Relaxed structures: GaAs0.125P0.875/GaAs0.3125P0.6875 on GaAs(001)

Each layer is strained to the substrate's lattice, and an alloy is one quasirandom cell.

A superlattice of the two layers (As13Ga48P35), relaxed in r2SCAN:
96
Lattice="7.9917 0 0 0 7.9917 0 0 0 31.9722" pbc="T T T"
Ga 4.043 0.045 0.636
Ga 4.009 3.956 0.694
Ga 7.98 4.002 0.711
Ga 7.944 7.985 0.653
As 1.997 0 1.993
P 5.995 0.001 2.001
P 1.997 3.995 2.002
P 5.995 3.995 2.022
Ga 1.951 2.042 3.339
Ga 6.039 1.997 3.313
Ga 5.989 5.994 3.332
Ga 2.004 5.951 3.357
As 4 2.002 4.669
P 7.986 2.004 4.673
P 4.001 5.987 4.665
P 7.988 5.988 4.652
Ga 4.002 4.04 6.016
Ga 7.985 4.002 5.98
Ga 3.994 7.945 6.008
Ga 0.002 7.985 5.972
P 1.991 4.005 7.302
P 6 4.005 7.3
P 1.991 7.982 7.3
P 6.001 7.983 7.297
Ga 1.998 1.996 8.603
Ga 5.994 2.004 8.594
Ga 1.992 5.995 8.616
Ga 6.001 5.988 8.607
P 4.002 2.002 9.911
P 7.986 2.002 9.908
P 4.003 5.99 9.914
P 7.986 5.99 9.91
Ga 4.041 0 11.212
Ga 0 4.003 11.221
Ga 3.997 3.996 11.235
Ga 7.949 7.985 11.197
P 1.988 4.004 12.545
P 6.004 4.003 12.53
As 1.99 7.984 12.556
P 6.005 7.984 12.554
Ga 6.041 2.012 13.83
Ga 1.949 2.047 13.879
Ga 1.992 5.945 13.921
Ga 6.001 5.979 13.871
As 4.01 2.016 15.197
P 7.975 2.017 15.205
P 4.011 5.973 15.198
P 7.977 5.975 15.22
Ga 7.949 0.006 16.498
Ga 4.037 7.948 16.513
Ga 4.01 4.037 16.573
Ga 7.978 3.99 16.556
P 5.992 7.991 17.848
As 1.999 -0.001 17.865
P 2 3.995 17.869
P 5.993 3.996 17.887
Ga 2.045 2.043 19.23
Ga 5.949 1.987 19.185
Ga 1.992 5.947 19.21
Ga 6 6.005 19.165
P 4.012 1.996 20.572
As 7.979 1.995 20.568
As 4.011 5.996 20.577
As 7.977 5.997 20.59
Ga 3.998 0.046 21.949
Ga 4.049 3.95 21.923
Ga 7.99 0.008 21.988
Ga 7.937 3.989 21.962
P 2.005 0.01 23.283
P 5.987 0.009 23.284
As 2.005 3.988 23.286
P 5.985 3.987 23.291
Ga 1.998 1.951 24.644
Ga 5.993 2 24.602
Ga 2.004 6.042 24.63
Ga 5.986 5.992 24.589
P 4.008 1.993 25.922
P 7.978 1.993 25.924
P 4.008 5.999 25.92
P 7.978 5.999 25.923
Ga 4.048 0 27.218
Ga 7.937 0.006 27.232
Ga 0 3.989 27.237
Ga 3.995 3.996 27.224
P 5.984 3.988 28.535
As 2.006 0.008 28.567
P 5.983 0.008 28.58
P 2.007 3.987 28.552
Ga 5.986 5.976 29.842
Ga 2.047 2.047 29.933
Ga 5.947 2.017 29.885
Ga 2.003 5.944 29.89
P 4.013 2.02 31.274
As 7.977 2.018 31.266
As 4.011 5.976 31.274
As 7.974 5.974 31.252
